Relaxed structures: RhGe on GaAs(110)

The contact is strained to fit the semiconductor's face, in one or more orientations, and the learned potential PET-MAD chose the terminations. DFT then relaxed each cell, with the semiconductor's middle held.

A periodic cell with two interfaces (As70Ga70Ge48Rh60), relaxed in r2SCAN:
248
Lattice="-8.0194 5.6706 0 -4.0097 -11.3412 0 5.6789 2.371 42.1552" pbc="T T T"
Ga -6.015 -8.506 0
As -8.019 -7.088 0
As -4.01 -7.088 0
Ga -10.024 -2.835 0
Ga -6.015 -2.835 0
Ga -2.005 -2.835 0
As -8.019 -1.418 0
As -4.01 -1.418 0
Ga -6.015 2.835 0
As -8.019 4.253 0
Ga -8.019 -5.671 2.005
Ga -4.01 -5.671 2.005
As -10.024 -4.253 2.005
As -6.015 -4.253 2.005
As -2.005 -4.253 2.005
Ga -8.019 0 2.005
Ga -4.01 0 2.005
Ga 0 0 2.005
As -6.015 1.418 2.005
As -2.005 1.418 2.005
Ga -6.015 -8.506 4.01
As -8.019 -7.088 4.01
As -4.01 -7.088 4.01
Ga -10.024 -2.835 4.01
Ga -6.015 -2.835 4.01
Ga -2.005 -2.835 4.01
As -8.019 -1.418 4.01
As -4.01 -1.418 4.01
Ga -6.015 2.835 4.01
As -8.019 4.253 4.01
Ga -8.019 -5.671 6.015
Ga -4.01 -5.671 6.015
As -10.024 -4.253 6.015
As -6.015 -4.253 6.015
As -2.005 -4.253 6.015
Ga -8.019 0 6.015
Ga -4.01 0 6.015
Ga 0 0 6.015
As -6.015 1.418 6.015
As -2.005 1.418 6.015
Ga -6.035 -8.51 8.015
As -8.012 -7.052 8.035
As -4.027 -7.103 8.001
Ga -6.009 -2.838 8.043
Ga -1.998 -2.813 8.001
As -8.04 -1.448 7.993
As -4.013 -1.416 8.038
As 0.019 -1.412 8.031
Ga -5.993 2.847 8.013
Ga -10.047 -2.857 8.053
Ga -4.025 -5.63 9.949
Ga -8.036 0.026 9.933
Ga -7.999 -5.568 10.018
As -2.028 -4.25 9.98
As -2.018 1.337 9.975
As -6.016 1.351 9.96
As -10.042 -4.242 10.117
As -5.983 -4.181 10.112
Ga -4.027 -0.081 10.117
Ga 0.001 -0.03 10.073
Ga -1.99 2.849 11.847
As -4.057 4.143 11.815
As -4.005 -7.058 11.912
As -7.936 -1.375 11.919
Ga -6.101 2.819 11.871
Ga -2.089 -2.809 11.959
Ga -1.936 -8.383 12.067
As -0.061 -1.449 12.077
Ga -5.975 -2.861 12.263
As -3.999 -1.298 12.291
As -2.345 -4.283 14.08
Ga -4.012 -6.301 14.222
Ga -7.933 -0.53 14.183
As -1.902 2.241 14.245
Ga -4.413 4.412 14.188
As -6.037 2.196 14.278
As -6.321 -4.043 14.5
As -1.603 -8.571 14.632
Ga -0.328 -1.262 14.589
Ga -3.522 -0.084 14.644
Rh -8.483 -4.859 15.427
Rh -0.215 -3.955 15.38
Rh -2.551 -2.201 15.387
Rh -5.835 0.087 15.422
Rh -3.845 -8.447 15.497
Rh -6.199 -6.729 15.46
Rh -3.906 2.272 15.723
Rh -1.939 -6.309 15.833
Rh -4.331 -4.466 15.878
Rh -7.406 -2.312 15.929
Rh -1.385 0.511 15.928
Rh -6.321 4.045 15.942
Ge -4.893 -1.999 16.544
Ge 1.146 0.802 16.607
Ge -2.105 -3.941 17.002
Ge -7.652 -0.064 17.028
Ge -4.138 4.617 17.01
Ge -1.7 2.792 17.066
Ge -2.941 -7.703 17.721
Ge -5.504 -5.709 17.716
Ge 0.522 -2.894 17.744
Ge -2.23 -1.078 17.657
Ge -4.917 0.801 17.662
Ge -8.202 -3.871 17.753
Rh -5.84 -3.365 18.465
Rh 0.104 -0.524 18.458
Rh -0.609 -7.206 18.628
Rh -3.198 -5.355 18.595
Rh -2.612 1.275 18.636
Rh -5.147 3.122 18.587
Rh -2.208 -9.566 19.11
Rh -4.207 -1.058 19.099
Rh -4.946 -7.641 19.237
Rh -7.516 -5.797 19.21
Rh -1.534 -2.949 19.181
Rh -6.91 0.835 19.213
Ge -5.923 5.063 20.018
Ge -1.235 -5.341 20.134
Ge -3.91 -3.424 20.056
Ge -6.553 -1.556 20.053
Ge -0.545 1.29 20.062
Ge -3.238 3.15 20.159
Ge -0.513 -1.454 20.847
Ge -1.193 -8.125 20.9
Ge -3.847 -6.193 20.934
Ge -6.522 -4.296 20.86
Ge -3.213 0.36 20.902
Ge -5.846 2.302 20.924
Rh -0.197 -3.861 21.773
Rh -2.84 -1.992 21.784
Rh -5.564 -0.082 21.801
Rh 0.474 2.742 21.797
Rh -2.206 4.651 21.794
Rh -4.871 6.529 21.763
Rh 1.445 -1.468 22.338
Rh -1.85 -6.264 22.431
Rh -4.571 -4.292 22.366
Rh -7.19 -2.458 22.378
Rh -1.198 0.387 22.381
Rh -3.84 2.233 22.441
Ge -4.207 4.662 23.248
Ge 0.47 -5.77 23.291
Ge -2.195 -3.863 23.262
Ge -4.828 -1.915 23.301
Ge 1.184 0.908 23.285
Ge -1.521 2.746 23.287
Ge -5.592 -5.791 24.032
Ge 0.418 -2.964 24.009
Ge -8.235 -3.898 24.094
Ge -2.223 -1.076 24.115
Ge -2.884 -7.716 24.161
Ge -4.896 0.796 24.162
Rh -5.319 3.241 24.932
Rh -3.276 -5.293 24.962
Rh -5.858 -3.419 24.984
Rh 0.178 -0.59 24.953
Rh -0.506 -7.214 25.087
Rh -2.509 1.282 25.07
Rh 1.027 -4.838 25.545
Rh -1.509 -2.995 25.583
Rh -0.971 3.681 25.551
Rh -3.549 5.522 25.58
Rh -4.17 -1.034 25.709
Rh 1.894 1.813 25.704
Ge -0.482 1.347 26.409
Ge -3.289 3.155 26.427
Ge -1.256 -5.341 26.492
Ge -3.832 -3.379 26.465
Ge -6.537 -1.532 26.496
Ge 2.176 -0.515 26.474
Ge -6.046 2.325 27.111
Ge -3.981 -6.209 27.151
Ge -6.45 -4.41 27.163
Ge -0.462 -1.522 27.157
Ge -1.197 -8.126 27.609
Ge -3.179 0.339 27.552
Rh -2.637 -2.088 28.24
Rh -5.713 0.04 28.232
Rh 0.298 2.887 28.237
Rh 3.364 0.74 28.302
Rh -2.266 4.556 28.328
Rh -0.224 -3.869 28.44
Rh -2.158 -6.051 28.744
Rh 1.49 -1.522 28.713
Rh -0.786 0.348 28.736
Rh -4.175 2.422 28.665
Rh -4.557 -4.419 28.792
Rh -6.878 -2.665 28.777
Ga 0.16 -6.224 29.51
As -1.931 2.299 29.532
Ga -4.663 -1.721 29.586
As 1.374 1.162 29.674
As -2.35 -3.942 29.889
As 1.778 -3.902 29.92
Ga -4.337 4.565 29.943
Ga -0.735 -1.719 29.981
Ga -0.249 4.67 29.977
As -6.692 -4.75 30.083
As -0.329 -7.423 31.875
Ga 1.715 2.339 31.914
As -4.396 -1.902 32.094
Ga -2.269 2.478 32.106
Ga -6.432 -3.253 32.186
As -4.335 3.81 32.249
As -0.251 3.822 32.236
Ga -2.416 -3.307 32.29
Ga 1.686 -3.29 32.316
As -0.373 -1.986 32.351
Ga -0.347 -6.221 34.057
Ga -4.335 -0.491 34.105
As -2.349 0.968 34.072
As 1.698 1.023 34.067
As -2.335 -4.783 34.191
As 1.662 -4.801 34.188
Ga -0.316 -0.375 34.17
Ga 3.661 -0.415 34.196
Ga -0.348 5.246 34.196
As -2.36 6.63 34.154
As -0.336 -7.553 36.141
Ga -6.35 -3.3 36.141
Ga -2.341 -3.3 36.141
Ga 1.669 -3.3 36.141
As -4.345 -1.882 36.141
As -0.336 -1.882 36.141
Ga -2.341 2.371 36.141
Ga 1.669 2.371 36.141
As -4.345 3.789 36.141
As -0.336 3.789 36.141
Ga -0.336 -6.135 38.145
As -2.341 -4.717 38.145
As 1.669 -4.717 38.145
Ga -4.345 -0.464 38.145
Ga -0.336 -0.464 38.145
Ga 3.674 -0.464 38.145
As -2.341 0.953 38.145
As 1.669 0.953 38.145
Ga -0.336 5.206 38.145
As -2.341 6.624 38.145
As -0.336 -7.553 40.15
Ga -6.35 -3.3 40.15
Ga -2.341 -3.3 40.15
Ga 1.669 -3.3 40.15
As -4.345 -1.882 40.15
As -0.336 -1.882 40.15
As 3.674 -1.882 40.15
Ga -2.341 2.371 40.15
Ga 1.669 2.371 40.15
As -0.336 3.789 40.15

A periodic cell with two interfaces (As65Ga67Ge48Rh60), relaxed in r2SCAN:
240
Lattice="0 5.6706 0 -20.0486 0 0 -8.0196 2.835 40.5021" pbc="T T T"
Ga -18.044 2.835 0
Ga -14.034 2.835 0
Ga -10.024 2.835 0
Ga -6.015 2.835 0
Ga -2.005 2.835 0
As -16.039 4.253 0
As -12.029 4.253 0
As -8.019 4.253 0
As -4.01 4.253 0
As 0 4.253 0
As -18.044 1.418 2.005
As -14.034 1.418 2.005
As -10.024 1.418 2.005
As -6.015 1.418 2.005
As -2.005 1.418 2.005
Ga -20.049 5.671 2.005
Ga -16.039 5.671 2.005
Ga -12.029 5.671 2.005
Ga -8.019 5.671 2.005
Ga -4.01 5.671 2.005
Ga -18.044 2.835 4.01
Ga -14.034 2.835 4.01
Ga -10.024 2.835 4.01
Ga -6.015 2.835 4.01
Ga -2.005 2.835 4.01
As -20.049 4.253 4.01
As -16.039 4.253 4.01
As -12.029 4.253 4.01
As -8.019 4.253 4.01
As -4.01 4.253 4.01
As -18.044 1.418 6.015
As -14.034 1.418 6.015
As -10.024 1.418 6.015
As -6.015 1.418 6.015
As -2.005 1.418 6.015
Ga -20.049 5.671 6.015
Ga -16.039 5.671 6.015
Ga -12.029 5.671 6.015
Ga -8.019 5.671 6.015
Ga -4.01 5.671 6.015
Ga -18.044 2.853 8
Ga -10.033 2.857 8.04
Ga -6.007 2.857 8.04
As -20.053 4.223 7.966
As -16.036 4.224 7.967
As -12.07 4.213 7.98
As -3.97 4.213 7.98
Ga -14.057 2.777 8.063
Ga -1.984 2.778 8.062
As -8.02 4.303 8.079
Ga -19.985 5.732 9.858
Ga -16.104 5.731 9.859
Ga -12.043 5.653 9.921
Ga -3.997 5.653 9.921
As -18.045 1.535 10.044
As -22.006 1.4 10.138
As -14.084 1.399 10.14
As -10.12 1.499 10.086
As -5.922 1.498 10.087
Ga -8.021 5.795 10.091
As -19.273 4.404 11.867
As -16.818 4.404 11.868
As -11.546 4.502 12.112
As -4.494 4.501 12.113
As -8.02 4.524 12.292
Ga -11.097 1.998 12.406
Ga -4.943 1.997 12.407
Ga -21.614 1.949 12.618
Ga -18.046 1.913 12.609
Ga -14.477 1.949 12.62
Ga -8.019 1.856 13.348
Rh -9.82 5.79 13.545
Rh -6.22 5.788 13.546
Rh -19.795 6.03 13.564
Rh -16.297 6.03 13.564
Rh -12.718 6.067 13.578
Rh -3.322 6.066 13.579
Rh -19.869 3.196 13.913
Rh -16.224 3.196 13.914
Rh -12.877 3.245 14.056
Rh -3.164 3.244 14.057
Rh -9.886 3.062 14.328
Rh -6.152 3.06 14.331
Ge -21.52 4.915 14.877
Ge -18.046 4.871 14.908
Ge -14.57 4.915 14.875
Ge -8.02 4.826 15.077
Ge -11.354 4.87 15.236
Ge -4.686 4.87 15.238
Ge -22.996 1.486 15.81
Ge -19.715 1.481 15.793
Ge -16.377 1.482 15.794
Ge -13.093 1.487 15.809
Ge -9.767 1.384 16.049
Ge -6.274 1.385 16.052
Rh -21.337 3.188 16.645
Rh -18.048 3.183 16.646
Rh -14.751 3.189 16.643
Rh -8.021 3.101 16.775
Rh -11.494 3.119 16.851
Rh -4.545 3.119 16.853
Rh -18.046 6.02 17.239
Rh -21.35 6.005 17.271
Rh -14.74 6.005 17.268
Rh -8.021 5.939 17.366
Rh -11.553 5.973 17.405
Rh -4.487 5.973 17.407
Ge -9.736 4.213 18.198
Ge -6.305 4.213 18.197
Ge -19.686 4.289 18.185
Ge -16.405 4.289 18.182
Ge -22.917 4.225 18.268
Ge -13.172 4.225 18.266
Ge -21.269 2.075 19.026
Ge -18.045 2.071 19.001
Ge -14.821 2.075 19.023
Ge -8.021 2.044 19.109
Ge -11.488 2.068 19.157
Ge -4.554 2.068 19.159
Rh -9.762 5.999 19.892
Rh -6.281 5.999 19.892
Rh -22.877 6.014 19.959
Rh -19.639 6.008 19.98
Rh -16.45 6.008 19.978
Rh -13.214 6.014 19.957
Rh -9.733 3.167 20.5
Rh -6.31 3.167 20.5
Rh -22.882 3.173 20.559
Rh -19.623 3.174 20.56
Rh -16.466 3.174 20.559
Rh -13.209 3.174 20.557
Ge -11.461 4.89 21.333
Ge -8.021 4.9 21.251
Ge -4.582 4.89 21.334
Ge -21.281 4.899 21.481
Ge -14.809 4.899 21.479
Ge -18.044 4.92 21.558
Ge -9.754 7.064 22.194
Ge -6.289 7.064 22.194
Ge -22.987 7.068 22.261
Ge -13.104 7.068 22.258
Ge -19.667 7.12 22.356
Ge -16.422 7.12 22.354
Rh -8.022 3.126 23.001
Rh -11.459 3.139 23.087
Rh -4.584 3.139 23.088
Rh -21.355 3.154 23.227
Rh -14.734 3.153 23.226
Rh -18.044 3.191 23.31
Rh -8.021 5.921 23.544
Rh -24.684 5.983 23.689
Rh -11.41 5.983 23.689
Rh -21.368 5.989 23.818
Rh -14.721 5.989 23.816
Rh -18.043 6.037 23.952
Ge -9.712 4.249 24.447
Ge -6.332 4.249 24.448
Ge -23.07 4.304 24.625
Ge -13.021 4.303 24.625
Ge -19.717 4.311 24.719
Ge -16.372 4.311 24.719
Ge -8.021 2 25.14
Ge -24.846 2.072 25.382
Ge -11.246 2.072 25.381
Ge -21.545 2.016 25.503
Ge -14.546 2.017 25.501
Ge -18.044 2.072 25.781
Rh -9.615 5.987 26.166
Rh -6.429 5.987 26.166
Rh -23.347 6.022 26.477
Rh -12.745 6.022 26.476
Rh -19.847 6.039 26.596
Rh -16.24 6.04 26.596
Rh -9.457 3.063 26.794
Rh -6.587 3.062 26.795
Rh -23.267 3.185 26.872
Rh -12.825 3.185 26.872
Rh -19.97 3.209 26.954
Rh -16.117 3.209 26.954
Ga -8.022 4.843 27.685
Ga -25.044 4.734 27.815
Ga -11.048 4.734 27.815
Ga -18.044 4.755 27.759
Ga -21.648 4.781 27.975
Ga -14.442 4.781 27.978
As -8.022 7.265 28.229
As -23.018 7.224 28.612
As -13.07 7.224 28.613
As -20.551 7.264 28.641
As -15.537 7.264 28.642
As -25.95 4.258 30.279
As -18.044 4.318 30.34
As -10.138 4.259 30.279
Ga -8.02 2.841 30.432
As -21.973 4.348 30.48
As -14.116 4.347 30.482
Ga -23.932 2.865 30.594
Ga -12.156 2.865 30.594
Ga -20.004 2.92 30.674
Ga -16.085 2.919 30.675
Ga -26.05 5.616 32.398
Ga -10.038 5.616 32.398
As -8.02 7.068 32.436
Ga -18.045 5.627 32.452
Ga -22.033 5.696 32.504
Ga -14.055 5.697 32.505
As -24.054 7.059 32.518
As -20.018 7.066 32.544
As -16.071 7.065 32.545
As -12.034 7.059 32.518
Ga -24.059 2.835 34.487
Ga -20.049 2.835 34.487
Ga -16.039 2.835 34.487
Ga -12.029 2.835 34.487
Ga -8.02 2.835 34.487
As -26.063 4.253 34.487
As -22.054 4.253 34.487
As -18.044 4.253 34.487
As -14.034 4.253 34.487
As -10.025 4.253 34.487
Ga -26.063 5.67 36.492
Ga -22.054 5.67 36.492
Ga -18.044 5.67 36.492
Ga -14.034 5.67 36.492
Ga -10.025 5.67 36.492
As -24.059 7.088 36.492
As -20.049 7.088 36.492
As -16.039 7.088 36.492
As -12.029 7.088 36.492
As -8.02 7.088 36.492
Ga -24.059 2.835 38.497
Ga -20.049 2.835 38.497
Ga -16.039 2.835 38.497
Ga -12.029 2.835 38.497
Ga -8.02 2.835 38.497
As -26.063 4.253 38.497
As -22.054 4.253 38.497
As -18.044 4.253 38.497
As -14.034 4.253 38.497
As -10.025 4.253 38.497

A periodic cell with two interfaces (As51Ga51Ge40Rh49), relaxed in r2SCAN:
191
Lattice="0 5.6706 0 -16.0389 0 0 -6.8194 -0.7827 39.842" pbc="T T T"
Ga -14.034 2.835 0
Ga -10.024 2.835 0
Ga -6.015 2.835 0
Ga -2.005 2.835 0
As -12.029 4.253 0
As -8.019 4.253 0
As -4.01 4.253 0
As 0 4.253 0
Ga -16.039 0 2.005
Ga -12.029 0 2.005
Ga -8.019 0 2.005
Ga -4.01 0 2.005
As -14.034 1.418 2.005
As -10.024 1.418 2.005
As -6.015 1.418 2.005
As -2.005 1.418 2.005
Ga -14.034 2.835 4.01
Ga -10.024 2.835 4.01
Ga -6.015 2.835 4.01
Ga -2.005 2.835 4.01
As -16.039 4.253 4.01
As -12.029 4.253 4.01
As -8.019 4.253 4.01
As -4.01 4.253 4.01
Ga -16.039 0 6.015
Ga -12.029 0 6.015
Ga -8.019 0 6.015
Ga -4.01 0 6.015
As -14.034 1.418 6.015
As -10.024 1.418 6.015
As -6.015 1.418 6.015
As -2.005 1.418 6.015
As -16.048 4.2 7.91
As -12.031 4.205 7.938
Ga -14.047 2.807 8.033
Ga -2.009 2.802 8.04
As -4.016 4.213 7.955
Ga -10 2.814 8.093
Ga -6.035 2.803 8.11
As -8.015 4.308 8.121
Ga -16.057 0.007 9.802
Ga -12.144 0.051 9.821
Ga -3.918 0.041 9.861
As -14.123 1.459 10.079
As -1.946 1.464 10.099
Ga -8.021 0.144 10.156
As -10.158 1.494 10.229
As -5.893 1.502 10.273
As -12.629 4.141 11.659
As -16.052 4.163 11.728
As -3.432 4.162 11.733
Ga -9.356 4.373 12.052
Ga -6.669 4.379 12.162
Rh -17.789 2.532 12.349
Rh -14.308 2.53 12.323
Rh -10.951 2.504 12.429
Rh -5.071 2.488 12.5
Rh -8.005 2.277 12.696
Rh -17.737 5.222 13.218
Rh -14.332 5.219 13.178
Rh -11.259 5.274 13.301
Rh -4.779 5.261 13.416
Ge -16.035 1.299 13.878
Ge -12.795 1.355 13.994
Ge -9.617 1.211 14.118
Ge -3.241 1.378 14.052
Ge -6.42 1.24 14.182
Ge -11.212 3.45 14.84
Ge -14.383 3.471 14.798
Ge -17.614 3.485 14.85
Ge -8.074 3.476 14.872
Ge -4.851 3.472 15.022
Rh -15.951 5.234 15.731
Rh -12.811 5.222 15.815
Rh -9.655 5.177 15.836
Rh -3.135 5.228 15.841
Rh -6.574 5.177 15.858
Rh -15.964 2.382 16.302
Rh -12.811 2.374 16.37
Rh -9.68 2.353 16.44
Rh -3.125 2.374 16.393
Rh -6.548 2.349 16.483
Ge -17.563 0.633 17.3
Ge -4.817 0.624 17.284
Ge -14.409 0.662 17.337
Ge -8.094 0.6 17.426
Ge -11.267 0.651 17.402
Ge -15.961 4.12 18.05
Ge -12.838 4.134 18.099
Ge -3.144 4.138 18.125
Ge -9.71 4.111 18.18
Ge -6.476 4.099 18.237
Rh -17.508 2.384 19.019
Rh -4.76 2.375 19.02
Rh -14.379 2.386 19.101
Rh -11.331 2.386 19.147
Rh -8.171 2.377 19.106
Rh -17.509 5.22 19.633
Rh -4.782 5.214 19.648
Rh -14.407 5.217 19.693
Rh -11.308 5.218 19.744
Rh -8.145 5.22 19.718
Ge -19.172 1.269 20.49
Ge -6.436 1.282 20.492
Ge -15.983 1.275 20.652
Ge -12.866 1.272 20.74
Ge -9.715 1.278 20.698
Ge -17.529 3.451 21.325
Ge -8.129 3.436 21.398
Ge -4.793 3.475 21.359
Ge -14.41 3.494 21.467
Ge -11.288 3.487 21.512
Rh -19.067 5.183 22.242
Rh -6.559 5.189 22.257
Rh -15.989 5.215 22.412
Rh -9.693 5.214 22.444
Rh -12.864 -0.429 22.491
Rh -19.145 2.333 22.803
Rh -6.461 2.337 22.814
Rh -16.017 2.382 23.022
Rh -12.871 2.413 23.124
Rh -9.676 2.386 23.057
Ge -4.792 0.592 23.564
Ge -17.633 0.662 23.913
Ge -8.024 0.671 23.897
Ge -14.463 0.681 24.03
Ge -11.247 0.685 24.02
Ge -19.338 4.073 24.462
Ge -6.306 4.078 24.47
Ge -16.187 4.101 24.763
Ge -9.483 4.112 24.787
Ge -12.849 4.09 24.909
Rh -4.797 2.23 25.31
Rh -17.853 2.408 25.632
Rh -7.805 2.41 25.623
Rh -14.684 2.421 25.885
Rh -11.011 2.419 25.884
Rh -17.963 -0.468 26.166
Rh -7.687 -0.467 26.162
Rh -14.658 -0.428 26.25
Rh -11.043 -0.425 26.246
Rh -4.798 4.949 26.283
Ga -12.851 1.088 27.149
Ga -19.474 1.235 27.205
Ga -9.325 1.161 27.239
Ga -6.178 1.237 27.19
Ga -16.347 1.16 27.27
As -19.14 3.727 27.701
As -6.505 3.72 27.692
As -14.083 3.631 27.943
As -11.604 3.627 27.938
As -20.85 0.746 29.66
As -16.79 0.661 29.727
As -8.878 0.666 29.708
As -12.836 0.761 29.753
Ga -18.838 4.926 29.879
Ga -6.831 4.927 29.863
Ga -14.776 4.953 29.973
Ga -10.891 4.955 29.961
Ga -20.856 2.047 31.779
Ga -16.832 2.033 31.797
Ga -8.835 2.03 31.788
Ga -12.832 2.055 31.827
As -18.841 3.46 31.829
As -6.828 3.465 31.822
As -14.835 3.449 31.87
As -10.83 3.452 31.864
As -20.853 0.635 33.827
As -16.844 0.635 33.827
As -12.834 0.635 33.827
As -8.824 0.635 33.827
Ga -18.849 4.888 33.827
Ga -14.839 4.888 33.827
Ga -10.829 4.888 33.827
Ga -6.819 4.888 33.827
Ga -20.853 2.053 35.832
Ga -16.844 2.053 35.832
Ga -12.834 2.053 35.832
Ga -8.824 2.053 35.832
As -18.849 3.47 35.832
As -14.839 3.47 35.832
As -10.829 3.47 35.832
As -6.819 3.47 35.832
As -20.853 0.635 37.837
As -16.844 0.635 37.837
As -12.834 0.635 37.837
As -8.824 0.635 37.837
Ga -18.849 4.888 37.837
Ga -14.839 4.888 37.837
Ga -10.829 4.888 37.837
Ga -6.819 4.888 37.837
